Relaxed structures from a DFT study of SiMe3(OMe) adsorbed on Si0.5Ge0.5(100)-(2×1), with one H on each dimer atom

They can include metastable forms and reference structures, such as a clean host or a free molecule. Learned potentials proposed many of the starting structures, and made any amorphous part.

A slab (C4Ge28H36OSi29), relaxed in r2SCAN+rVV10 with the first 32 atoms held:
98
Lattice="11.0667 0 0 0 11.0667 0 0 0 32" pbc="T T F"
H 3.598 0.842 5.015
H 9.121 0.841 5.006
H 4.704 1.916 5.021
H 10.257 1.954 5.036
H 0.807 3.582 5.037
H 6.372 3.599 5.017
H 1.93 4.685 5.029
H 7.483 4.721 5.046
H 9.133 6.326 5.044
H 3.584 6.371 5
H 4.724 7.489 5.036
H 10.237 7.505 5.044
H 0.831 9.102 5.049
H 6.342 9.119 5.042
H 1.928 10.234 5.017
H 7.467 10.225 5.018
Ge 2.767 0 5.959
Ge 8.3 0 5.959
Si 0 2.767 5.959
Ge 5.533 2.767 5.959
Ge 2.767 5.533 5.959
Si 8.3 5.533 5.959
Si 0 8.3 5.959
Si 5.533 8.3 5.959
Si 1.383 1.383 7.343
Ge 6.917 1.383 7.343
Si 4.15 4.15 7.343
Ge 9.683 4.15 7.343
Si 1.383 6.917 7.343
Si 6.917 6.917 7.343
Ge 4.15 9.683 7.343
Ge 9.683 9.683 7.343
Si 2.726 2.808 8.676
Si 0.055 5.512 8.702
Ge 5.532 5.532 8.722
Ge 2.754 8.273 8.74
Si 8.259 8.304 8.688
Si 5.549 11.051 8.715
Ge 11.062 0.045 8.76
Ge 8.328 2.741 8.787
Ge 4.122 1.391 9.99
Ge 9.671 6.901 9.981
Si 1.394 9.695 10.049
Si 1.372 4.13 10.138
Si 6.927 4.16 10.065
Si 9.712 1.399 10.227
Ge 4.159 6.913 10.224
Ge 6.905 9.669 10.167
Si 8.286 5.543 11.343
Si 2.768 11.05 11.34
Ge 5.526 2.785 11.389
Ge 11.055 8.321 11.365
Si 0.037 2.765 11.571
Ge 2.733 5.488 11.634
Si 5.537 8.303 11.631
Ge 8.336 11.063 11.637
Si 1.46 1.282 12.797
Ge 9.634 4.239 12.841
Si 6.992 6.834 12.82
Si 4.079 9.772 12.824
Ge 6.828 1.439 12.946
Ge 1.285 6.986 12.941
Si 9.778 9.609 12.908
Ge 4.222 4.08 12.996
Si 4.988 0.445 14.107
Si 6.086 5.091 14.123
Si 10.51 6.054 14.131
Ge 8.787 7.784 14.107
Ge 2.262 8.889 14.12
Si 0.507 10.6 14.057
Ge 3.244 2.154 14.15
Ge 7.786 3.332 14.161
H 5.328 0 15.491
H 5.823 5.58 15.502
H 10.82 5.652 15.534
H 8.353 8.149 15.536
H 0.169 11.022 15.451
H 2.743 2.413 15.575
H 8.223 3.001 15.599
H 2.665 8.58 15.571
H 2.282 4.818 15.791
H 3.517 6.081 15.866
C 2.846 5.464 16.467
H 6.282 2.062 16.866
O 4.827 3.495 16.904
H 2.132 6.134 16.955
C 5.519 2.44 17.547
Si 3.777 4.475 17.738
H 4.841 1.616 17.797
H 2.055 2.726 18.116
H 5.437 6.227 18.285
H 6.016 2.776 18.464
C 2.605 3.428 18.747
C 4.747 5.607 18.862
H 1.873 4.057 19.259
H 4.08 6.275 19.414
H 3.129 2.851 19.513
H 5.332 5.051 19.597

A slab (C4Ge28H36OSi29), relaxed in r2SCAN+rVV10 with the first 32 atoms held:
98
Lattice="11.0667 0 0 0 11.0667 0 0 0 32" pbc="T T F"
H 3.598 0.842 5.015
H 9.121 0.841 5.006
H 4.704 1.916 5.021
H 10.257 1.954 5.036
H 0.807 3.582 5.037
H 6.372 3.599 5.017
H 1.93 4.685 5.029
H 7.483 4.721 5.046
H 9.133 6.326 5.044
H 3.584 6.371 5
H 4.724 7.489 5.036
H 10.237 7.505 5.044
H 0.831 9.102 5.049
H 6.342 9.119 5.042
H 1.928 10.234 5.017
H 7.467 10.225 5.018
Ge 2.767 0 5.959
Ge 8.3 0 5.959
Si 0 2.767 5.959
Ge 5.533 2.767 5.959
Ge 2.767 5.533 5.959
Si 8.3 5.533 5.959
Si 0 8.3 5.959
Si 5.533 8.3 5.959
Si 1.383 1.383 7.343
Ge 6.917 1.383 7.343
Si 4.15 4.15 7.343
Ge 9.683 4.15 7.343
Si 1.383 6.917 7.343
Si 6.917 6.917 7.343
Ge 4.15 9.683 7.343
Ge 9.683 9.683 7.343
Si 2.726 2.808 8.676
Si 0.054 5.513 8.702
Ge 5.532 5.532 8.722
Ge 2.754 8.274 8.74
Si 8.259 8.304 8.688
Si 5.549 11.051 8.715
Ge 11.063 0.045 8.76
Ge 8.328 2.741 8.787
Ge 4.122 1.391 9.99
Ge 9.67 6.901 9.982
Si 1.394 9.696 10.05
Si 1.372 4.131 10.138
Si 6.928 4.16 10.064
Si 9.712 1.399 10.227
Ge 4.16 6.914 10.224
Ge 6.905 9.669 10.168
Si 8.285 5.543 11.345
Si 2.768 11.051 11.34
Ge 5.527 2.785 11.387
Ge 11.055 8.322 11.366
Si 0.036 2.765 11.571
Ge 2.733 5.489 11.633
Si 5.537 8.304 11.633
Ge 8.337 11.062 11.637
Si 1.46 1.284 12.797
Ge 9.633 4.238 12.842
Si 6.991 6.834 12.823
Si 4.079 9.774 12.825
Ge 6.828 1.44 12.945
Ge 1.286 6.987 12.941
Si 9.778 9.61 12.908
Ge 4.223 4.081 12.992
Si 4.989 0.447 14.108
Ge 3.245 2.158 14.148
Si 6.085 5.09 14.125
Si 10.512 6.053 14.132
Ge 8.789 7.784 14.108
Ge 2.262 8.89 14.12
Si 0.507 10.602 14.057
Ge 7.785 3.33 14.162
H 5.33 0.004 15.492
H 5.816 5.569 15.507
H 10.823 5.651 15.535
H 8.357 8.149 15.538
H 0.17 11.023 15.451
H 2.75 2.425 15.572
H 8.219 2.997 15.6
H 2.664 8.583 15.572
H 2.366 4.9 15.748
H 3.575 6.164 15.995
C 2.866 5.509 16.504
H 6.258 2.079 16.914
O 4.809 3.516 16.963
H 2.108 6.143 16.971
C 5.483 2.441 17.591
H 4.797 1.614 17.804
Si 3.708 4.45 17.781
H 1.951 2.702 17.955
H 5.962 2.751 18.527
H 5.344 6.147 18.539
C 2.471 3.359 18.657
C 4.602 5.512 19.029
H 1.715 3.965 19.163
H 2.944 2.731 19.415
H 3.903 6.165 19.559
H 5.119 4.912 19.781

A slab (C4Ge28H36OSi29), relaxed in r2SCAN+rVV10 with the first 32 atoms held:
98
Lattice="11.0667 0 0 0 11.0667 0 0 0 32" pbc="T T F"
H 3.598 0.842 5.015
H 9.121 0.841 5.006
H 4.704 1.916 5.021
H 10.257 1.954 5.036
H 0.807 3.582 5.037
H 6.372 3.599 5.017
H 1.93 4.685 5.029
H 7.483 4.721 5.046
H 9.133 6.326 5.044
H 3.584 6.371 5
H 4.724 7.489 5.036
H 10.237 7.505 5.044
H 0.831 9.102 5.049
H 6.342 9.119 5.042
H 1.928 10.234 5.017
H 7.467 10.225 5.018
Ge 2.767 0 5.959
Ge 8.3 0 5.959
Si 0 2.767 5.959
Ge 5.533 2.767 5.959
Ge 2.767 5.533 5.959
Si 8.3 5.533 5.959
Si 0 8.3 5.959
Si 5.533 8.3 5.959
Si 1.383 1.383 7.343
Ge 6.917 1.383 7.343
Si 4.15 4.15 7.343
Ge 9.683 4.15 7.343
Si 1.383 6.917 7.343
Si 6.917 6.917 7.343
Ge 4.15 9.683 7.343
Ge 9.683 9.683 7.343
Si 2.727 2.808 8.676
Si 0.055 5.512 8.701
Ge 5.532 5.532 8.722
Ge 2.754 8.273 8.74
Si 8.259 8.305 8.688
Si 5.549 11.051 8.715
Ge 11.063 0.045 8.76
Ge 8.328 2.741 8.787
Ge 4.123 1.391 9.991
Ge 9.672 6.902 9.98
Si 1.395 9.696 10.05
Si 1.373 4.131 10.138
Si 6.928 4.16 10.065
Si 9.712 1.399 10.227
Ge 4.16 6.914 10.224
Ge 6.905 9.67 10.168
Si 8.287 5.544 11.342
Si 2.769 11.051 11.341
Ge 5.527 2.785 11.39
Ge 11.056 8.322 11.365
Si 0.037 2.765 11.57
Ge 2.734 5.488 11.633
Si 5.537 8.305 11.632
Ge 8.337 11.063 11.638
Si 1.461 1.284 12.797
Ge 9.635 4.24 12.839
Si 6.993 6.835 12.819
Si 4.08 9.774 12.826
Ge 6.828 1.44 12.948
Ge 1.287 6.987 12.94
Si 9.779 9.61 12.908
Ge 4.222 4.081 12.997
Si 4.987 0.448 14.11
Si 6.088 5.092 14.121
Si 10.512 6.054 14.131
Ge 8.789 7.784 14.107
Ge 2.263 8.889 14.12
Si 0.508 10.601 14.057
Ge 3.242 2.157 14.152
Ge 7.789 3.333 14.16
H 5.326 0.005 15.495
H 5.824 5.582 15.501
H 10.823 5.652 15.534
H 8.355 8.148 15.537
H 0.17 11.022 15.451
H 2.742 2.416 15.575
H 8.231 3.006 15.597
H 2.666 8.578 15.571
H 3.506 6.041 15.843
H 2.262 4.786 15.874
C 2.863 5.45 16.498
H 6.274 2.023 16.818
O 4.846 3.479 16.91
H 2.178 6.142 16.996
C 5.66 2.525 17.567
Si 3.848 4.5 17.758
H 5.055 1.768 18.079
H 5.567 6.236 18.177
H 2.129 2.788 18.271
H 6.328 2.997 18.297
C 4.877 5.66 18.798
C 2.713 3.503 18.855
H 4.24 6.369 19.333
H 2.011 4.157 19.378
H 5.467 5.125 19.546
H 3.264 2.944 19.616

A slab (C4Ge28H36OSi29), relaxed in r2SCAN+rVV10 with the first 32 atoms held:
98
Lattice="11.0667 0 0 0 11.0667 0 0 0 32" pbc="T T F"
H 3.598 0.842 5.015
H 9.121 0.841 5.006
H 4.704 1.916 5.021
H 10.257 1.954 5.036
H 0.807 3.582 5.037
H 6.372 3.599 5.017
H 1.93 4.685 5.029
H 7.483 4.721 5.046
H 9.133 6.326 5.044
H 3.584 6.371 5
H 4.724 7.489 5.036
H 10.237 7.505 5.044
H 0.831 9.102 5.049
H 6.342 9.119 5.042
H 1.928 10.234 5.017
H 7.467 10.225 5.018
Ge 2.767 0 5.959
Ge 8.3 0 5.959
Si 0 2.767 5.959
Ge 5.533 2.767 5.959
Ge 2.767 5.533 5.959
Si 8.3 5.533 5.959
Si 0 8.3 5.959
Si 5.533 8.3 5.959
Si 1.383 1.383 7.343
Ge 6.917 1.383 7.343
Si 4.15 4.15 7.343
Ge 9.683 4.15 7.343
Si 1.383 6.917 7.343
Si 6.917 6.917 7.343
Ge 4.15 9.683 7.343
Ge 9.683 9.683 7.343
Si 2.725 2.808 8.676
Si 0.051 5.513 8.703
Ge 5.532 5.534 8.721
Ge 2.754 8.276 8.74
Si 8.259 8.303 8.69
Si 5.55 11.047 8.714
Ge 11.064 0.045 8.76
Ge 8.332 2.74 8.786
Ge 4.119 1.386 9.985
Ge 9.668 6.901 9.988
Si 1.368 4.13 10.137
Si 6.933 4.163 10.059
Si 1.395 9.698 10.053
Si 9.714 1.399 10.228
Ge 4.16 6.918 10.222
Ge 6.906 9.667 10.169
Si 2.768 11.053 11.348
Ge 5.535 2.778 11.367
Si 8.28 5.542 11.354
Ge 11.056 8.323 11.367
Si 0.036 2.765 11.578
Ge 2.729 5.493 11.623
Si 5.535 8.305 11.637
Ge 8.341 11.061 11.635
Si 1.459 1.285 12.809
Si 6.989 6.839 12.836
Si 4.08 9.776 12.832
Ge 6.829 1.438 12.933
Ge 9.632 4.238 12.851
Ge 1.289 6.989 12.94
Si 9.782 9.612 12.911
Ge 4.224 4.073 12.955
Si 4.994 0.455 14.105
Ge 3.254 2.166 14.139
Si 6.07 5.079 14.11
Si 10.514 6.056 14.131
Ge 8.793 7.788 14.114
Ge 2.266 8.887 14.127
Si 0.509 10.599 14.07
Ge 7.778 3.324 14.162
H 5.341 0.041 15.497
H 5.747 5.506 15.503
H 10.826 5.658 15.533
H 8.366 8.153 15.544
H 0.167 11.019 15.462
H 2.817 2.472 15.574
H 8.186 2.987 15.607
H 2.674 8.567 15.573
H 2.612 5.077 15.651
H 0.445 3.087 16.622
C 2.645 5.496 16.661
H 1.951 6.34 16.69
H 4.907 3.387 16.767
H 3.649 5.895 16.825
C 0.51 3.487 17.637
C 4.633 3.105 17.792
H 10.779 4.224 17.756
O 3.235 2.954 17.922
H 5.107 2.15 18.024
Si 2.183 4.232 17.959
H 0.316 2.666 18.331
H 5.033 3.865 18.474
C 2.247 5.046 19.638
H 1.557 5.892 19.691
H 3.246 5.428 19.86
H 1.976 4.342 20.428
